Relaxed structures from a DFT study of these cases:
- Sc in place of one Si atom in the top plane of the Ni/Si-terminated NiSi(111) surface; axes b < a < c
- Sc in place of one Si atom 0.3 Å below the Ni/Si-terminated NiSi(111) surface; axes b < a < c
- Sc in place of one Si atom 2.5 Å below the Ni/Si-terminated NiSi(111) surface; axes b < a < c
- Sc in place of one Si atom 4.9 Å below the Ni/Si-terminated NiSi(111) surface; axes b < a < c

They can include metastable forms, forms that only their symmetry keeps from distorting, and reference structures, such as a clean host or a free molecule. Many lattices were held, and may come from another functional. Learned potentials proposed many of the starting structures, and made any amorphous part.

A slab (36 Ni, 1 Sc and 39 Si atoms), relaxed in rev-vdW-DF2 with the first 26 atoms held:
76
Lattice="10.154 0 0 -0.47 7.5943 0 0 0 24.3" pbc="T T F"
Si 8.977 0.833 5.5
Si 3.665 4.63 5.5
Ni 1.128 0.699 5.714
Ni 5.97 4.496 5.714
Si 5.958 2.223 5.849
Si 0.646 6.02 5.849
Si 3.379 1.497 5.925
Si 8.221 5.294 5.925
Ni 8.209 3.022 6.06
Ni 2.897 6.819 6.06
Si 0.36 2.887 6.274
Si 5.202 6.684 6.274
Ni 7.278 0.711 7.01
Ni 1.966 4.508 7.01
Ni 4.285 3.147 7.279
Ni 9.127 6.944 7.279
Si 1.049 0.97 8.015
Si 5.891 4.768 8.015
Ni 3.354 0.836 8.229
Ni 8.196 4.633 8.229
Si 5.605 1.635 8.44
Si 8.184 2.361 8.365
Si 0.293 5.432 8.44
Si 2.872 6.158 8.365
Ni 0.281 3.159 8.575
Ni 5.123 6.956 8.575
Si 2.584 3.02 8.769
Si 7.428 6.818 8.774
Ni 4.188 4.649 9.545
Ni 9.506 0.852 9.554
Ni 6.498 3.292 9.808
Ni 1.177 7.089 9.806
Si 3.236 1.138 10.522
Si 8.082 4.94 10.525
Ni 5.559 1 10.735
Ni 0.243 4.799 10.763
Si 7.812 1.768 10.948
Si 0.223 2.523 10.89
Si 2.498 5.577 10.947
Si 5.059 6.321 10.885
Ni 2.462 3.308 11.085
Ni 7.313 7.096 11.091
Si 4.78 3.177 11.304
Si 9.636 6.979 11.34
Ni 6.367 4.815 12.041
Ni 1.548 1.025 12.057
Ni 8.676 3.453 12.267
Ni 3.388 7.253 12.266
Si 5.458 1.298 13.044
Si 0.12 5.052 13.101
Ni 7.766 1.151 13.249
Ni 2.426 4.94 13.233
Si 2.369 2.707 13.431
Si 7.253 6.477 13.4
Si 9.999 1.96 13.481
Si 4.643 5.734 13.506
Ni 4.659 3.463 13.582
Ni 9.524 7.254 13.632
Si 6.973 3.328 13.789
Si 1.693 7.09 13.783
Ni 3.695 1.164 14.436
Ni 8.538 4.97 14.552
Ni 5.544 7.413 14.783
Ni 0.743 3.597 14.928
Si 7.454 1.4 15.63
Ni 9.809 1.371 15.684
Ni 4.569 5.122 15.724
Si 2.248 5.221 15.694
Si 4.487 2.847 15.939
Ni 1.172 7.336 15.917
Si 2.016 1.982 16.01
Ni 6.664 3.614 15.982
Si 6.766 5.898 16.017
Si 9.109 6.755 15.976
Si 8.927 3.38 16.236
Sc 3.67 7.491 16.592

A slab (36 Ni, 1 Sc and 39 Si atoms), relaxed in rev-vdW-DF2 with the first 26 atoms held:
76
Lattice="10.154 0 0 -0.47 7.5943 0 0 0 24.3" pbc="T T F"
Si 8.977 0.833 5.5
Si 3.665 4.63 5.5
Ni 1.128 0.699 5.714
Ni 5.97 4.496 5.714
Si 5.958 2.223 5.849
Si 0.646 6.02 5.849
Si 3.379 1.497 5.925
Si 8.221 5.294 5.925
Ni 8.209 3.022 6.06
Ni 2.897 6.819 6.06
Si 0.36 2.887 6.274
Si 5.202 6.684 6.274
Ni 7.278 0.711 7.01
Ni 1.966 4.508 7.01
Ni 4.285 3.147 7.279
Ni 9.127 6.944 7.279
Si 1.049 0.97 8.015
Si 5.891 4.768 8.015
Ni 3.354 0.836 8.229
Ni 8.196 4.633 8.229
Si 5.605 1.635 8.44
Si 8.184 2.361 8.365
Si 0.293 5.432 8.44
Si 2.872 6.158 8.365
Ni 0.281 3.159 8.575
Ni 5.123 6.956 8.575
Si 2.583 3.021 8.777
Si 7.426 6.814 8.769
Ni 9.505 0.846 9.547
Ni 4.186 4.65 9.543
Ni 6.502 3.3 9.807
Ni 1.173 7.089 9.811
Si 3.22 1.138 10.529
Si 8.091 4.937 10.525
Ni 5.543 0.993 10.721
Ni 0.254 4.805 10.773
Si 7.803 1.759 10.929
Si 0.208 2.527 10.892
Si 2.501 5.573 10.949
Si 5.056 6.317 10.886
Ni 2.464 3.301 11.105
Ni 7.302 7.093 11.079
Si 4.786 3.173 11.289
Si 9.621 6.983 11.337
Ni 1.514 1.029 12.059
Ni 6.388 4.813 12.061
Ni 8.671 3.428 12.246
Ni 3.348 7.254 12.28
Si 5.433 1.283 13.029
Si 0.094 5.088 13.098
Ni 7.751 1.13 13.226
Ni 2.407 4.951 13.246
Si 2.366 2.689 13.442
Si 7.243 6.488 13.417
Si 9.961 1.953 13.537
Si 4.655 5.738 13.45
Ni 4.638 3.462 13.556
Ni 9.485 7.26 13.628
Si 6.944 3.241 13.772
Si 1.637 7.143 13.826
Ni 8.452 4.878 14.432
Ni 3.748 1.209 14.525
Ni 5.535 7.427 14.796
Ni 0.696 3.669 14.896
Si 7.676 1.258 15.657
Ni 10.003 1.298 15.746
Si 2.233 5.23 15.654
Ni 4.611 5.155 15.68
Si 4.5 2.923 15.922
Si 2.073 2.133 16.028
Ni 6.72 3.58 15.97
Si 6.83 5.909 15.971
Ni 1.537 7.484 16.011
Si 3.741 7.196 16.224
Si 8.996 3.306 16.294
Sc 9.568 6.117 16.312

A slab (36 Ni, 1 Sc and 39 Si atoms), relaxed in rev-vdW-DF2 with the first 26 atoms held:
76
Lattice="10.154 0 0 -0.47 7.5943 0 0 0 24.3" pbc="T T F"
Si 8.977 0.833 5.5
Si 3.665 4.63 5.5
Ni 1.128 0.699 5.714
Ni 5.97 4.496 5.714
Si 5.958 2.223 5.849
Si 0.646 6.02 5.849
Si 3.379 1.497 5.925
Si 8.221 5.294 5.925
Ni 8.209 3.022 6.06
Ni 2.897 6.819 6.06
Si 0.36 2.887 6.274
Si 5.202 6.684 6.274
Ni 7.278 0.711 7.01
Ni 1.966 4.508 7.01
Ni 4.285 3.147 7.279
Ni 9.127 6.944 7.279
Si 1.049 0.97 8.015
Si 5.891 4.768 8.015
Ni 3.354 0.836 8.229
Ni 8.196 4.633 8.229
Si 5.605 1.635 8.44
Si 8.184 2.361 8.365
Si 0.293 5.432 8.44
Si 2.872 6.158 8.365
Ni 0.281 3.159 8.575
Ni 5.123 6.956 8.575
Si 2.589 3.022 8.772
Si 7.43 6.827 8.794
Ni 9.508 0.851 9.553
Ni 4.195 4.674 9.582
Ni 6.472 3.29 9.804
Ni 1.205 7.094 9.786
Si 3.271 1.122 10.534
Si 8.053 4.922 10.53
Ni 0.226 4.777 10.664
Ni 5.585 1.025 10.819
Si 7.828 1.791 10.949
Si 0.219 2.529 10.871
Si 5.07 6.35 10.915
Si 2.475 5.592 11
Ni 2.476 3.293 11.056
Ni 7.345 7.1 11.139
Si 9.667 6.944 11.282
Si 4.781 3.197 11.364
Ni 1.514 0.996 11.975
Ni 6.359 4.828 12.058
Ni 8.717 3.463 12.291
Ni 3.386 7.271 12.326
Si 0.172 5.058 12.95
Ni 7.704 1.169 13.22
Si 5.428 1.293 13.165
Ni 2.501 4.836 13.196
Si 10.032 1.924 13.428
Si 2.554 2.494 13.384
Si 7.196 6.453 13.462
Ni 9.35 7.256 13.485
Si 4.662 5.797 13.586
Ni 4.707 3.513 13.668
Si 7.038 3.377 13.838
Sc 1.554 7.055 14.245
Ni 8.717 5.041 14.56
Ni 0.83 3.669 14.721
Ni 3.926 1.236 14.857
Ni 5.67 7.429 14.965
Si 2.85 4.673 15.504
Ni -0.047 1.4 15.637
Si 7.74 1.432 15.606
Ni 5.018 5.147 15.902
Si 2.132 2.231 15.969
Si 5.005 2.87 15.994
Si 9.476 6.809 16.044
Ni 7.076 3.695 16.064
Si 7.164 6.009 16.094
Si 9.272 3.426 16.231
Si 3.668 6.946 16.275
Ni 1.964 0.063 16.555

A slab (36 Ni, 1 Sc and 39 Si atoms), relaxed in rev-vdW-DF2 with the first 26 atoms held:
76
Lattice="10.154 0 0 -0.47 7.5943 0 0 0 24.3" pbc="T T F"
Si 8.977 0.833 5.5
Si 3.665 4.63 5.5
Ni 1.128 0.699 5.714
Ni 5.97 4.496 5.714
Si 5.958 2.223 5.849
Si 0.646 6.02 5.849
Si 3.379 1.497 5.925
Si 8.221 5.294 5.925
Ni 8.209 3.022 6.06
Ni 2.897 6.819 6.06
Si 0.36 2.887 6.274
Si 5.202 6.684 6.274
Ni 7.278 0.711 7.01
Ni 1.966 4.508 7.01
Ni 4.285 3.147 7.279
Ni 9.127 6.944 7.279
Si 1.049 0.97 8.015
Si 5.891 4.768 8.015
Ni 3.354 0.836 8.229
Ni 8.196 4.633 8.229
Si 5.605 1.635 8.44
Si 8.184 2.361 8.365
Si 0.293 5.432 8.44
Si 2.872 6.158 8.365
Ni 0.281 3.159 8.575
Ni 5.123 6.956 8.575
Si 2.587 3.029 8.779
Si 7.43 6.825 8.798
Ni 9.51 0.847 9.553
Ni 4.19 4.675 9.572
Ni 6.482 3.294 9.79
Ni 1.208 7.087 9.793
Si 3.26 1.139 10.531
Si 8.062 4.915 10.533
Ni 5.584 1.017 10.748
Ni 0.24 4.782 10.704
Si 7.823 1.78 10.948
Si 0.201 2.538 10.871
Si 5.049 6.354 10.908
Si 2.473 5.588 11.048
Ni 2.465 3.311 11.084
Ni 7.341 7.091 11.147
Si 4.773 3.187 11.315
Si 9.667 6.934 11.281
Ni 1.497 1.02 11.951
Ni 6.332 4.815 12.034
Ni 8.708 3.451 12.287
Ni 3.367 7.286 12.306
Si 0.131 5.03 13.04
Si 5.462 1.298 13.05
Ni 7.712 1.153 13.231
Ni 2.416 4.864 13.315
Si 2.478 2.552 13.424
Si 10.021 1.905 13.455
Si 7.108 6.438 13.454
Ni 9.255 7.215 13.463
Ni 4.699 3.506 13.595
Si 4.577 5.776 13.567
Si 6.994 3.323 13.786
Sc 1.467 7.23 14.167
Ni 8.577 4.959 14.532
Ni 3.921 1.258 14.621
Ni 0.819 3.565 14.881
Ni 5.587 7.415 14.928
Si 7.62 1.381 15.635
Ni 10.02 1.315 15.67
Si 2.385 5.035 15.784
Ni 4.709 5.187 15.845
Si 9.276 6.716 15.947
Si 4.577 2.961 15.986
Ni 6.797 3.612 15.999
Si 2.159 1.931 16.091
Si 6.955 5.905 16.059
Si 9.063 3.347 16.195
Si 3.605 7.183 16.229
Ni 1.328 7.222 16.56

A slab (36 Ni, 1 Sc and 39 Si atoms), relaxed in rev-vdW-DF2 with the first 26 atoms held:
76
Lattice="10.154 0 0 -0.47 7.5943 0 0 0 24.3" pbc="T T F"
Si 8.977 0.833 5.5
Si 3.665 4.63 5.5
Ni 1.128 0.699 5.714
Ni 5.97 4.496 5.714
Si 5.958 2.223 5.849
Si 0.646 6.02 5.849
Si 3.379 1.497 5.925
Si 8.221 5.294 5.925
Ni 8.209 3.022 6.06
Ni 2.897 6.819 6.06
Si 0.36 2.887 6.274
Si 5.202 6.684 6.274
Ni 7.278 0.711 7.01
Ni 1.966 4.508 7.01
Ni 4.285 3.147 7.279
Ni 9.127 6.944 7.279
Si 1.049 0.97 8.015
Si 5.891 4.768 8.015
Ni 3.354 0.836 8.229
Ni 8.196 4.633 8.229
Si 5.605 1.635 8.44
Si 8.184 2.361 8.365
Si 0.293 5.432 8.44
Si 2.872 6.158 8.365
Ni 0.281 3.159 8.575
Ni 5.123 6.956 8.575
Si 2.574 3.019 8.785
Si 7.436 6.794 8.767
Ni 9.469 0.855 9.44
Ni 4.158 4.631 9.536
Ni 6.506 3.277 9.819
Ni 1.185 7.093 9.786
Si 3.24 1.135 10.521
Si 8.079 4.897 10.515
Ni 5.52 0.994 10.742
Ni 0.238 4.74 10.781
Si 7.827 1.713 10.927
Si 0.286 2.418 10.89
Si 4.953 6.272 10.895
Si 2.429 5.576 10.985
Ni 7.084 7.035 11.001
Ni 2.489 3.311 11.105
Si 4.788 3.161 11.33
Sc 9.465 7.12 11.563
Ni 6.378 4.783 12.056
Ni 1.706 1.057 12.159
Ni 8.748 3.412 12.261
Ni 3.395 7.234 12.303
Si 5.498 1.249 13.076
Ni 7.828 1.064 13.187
Si 0.185 4.997 13.158
Ni 2.513 4.93 13.299
Si 2.46 2.714 13.485
Si 4.725 5.724 13.497
Si 7.273 6.428 13.457
Si 10.036 1.856 13.555
Ni 4.742 3.438 13.633
Si 7.061 3.254 13.755
Si 1.691 7.059 13.824
Ni 9.573 7.179 14.024
Ni 3.747 1.134 14.523
Ni 8.577 4.925 14.616
Ni 0.734 3.548 14.917
Ni 5.583 7.367 14.893
Si 7.585 1.334 15.625
Si 2.22 5.117 15.72
Ni 4.603 5.138 15.734
Ni 9.933 1.367 15.878
Ni 6.662 3.55 15.927
Si 4.437 2.904 15.97
Ni 1.32 7.331 16.028
Si 2.085 2.022 16.059
Si 6.894 5.839 16.075
Si 3.605 7.128 16.207
Si 8.929 3.353 16.285
Si 9.207 6.72 16.277
